Relaxed crystal structures

Ba2Zr6BCl17 (I4/m), relaxed in r2SCAN+rVV10:
{"group": "I4/m", "cell": {"a": 11.404, "c": 9.893}, "sites": [["Ba", "4d", 0, 0.5, 0.25], ["Zr", "4e", 0, 0, 0.2342], ["Zr", "8h", 0.0741, 0.187, 0], ["B", "2a", 0, 0, 0], ["Cl", "2b", 0, 0, 0.5], ["Cl", "8h", 0.1249, 0.7106, 0], ["Cl", "8h", 0.1444, 0.4093, 0], ["Cl", "16i", 0.0827, 0.2088, 0.2557]]}
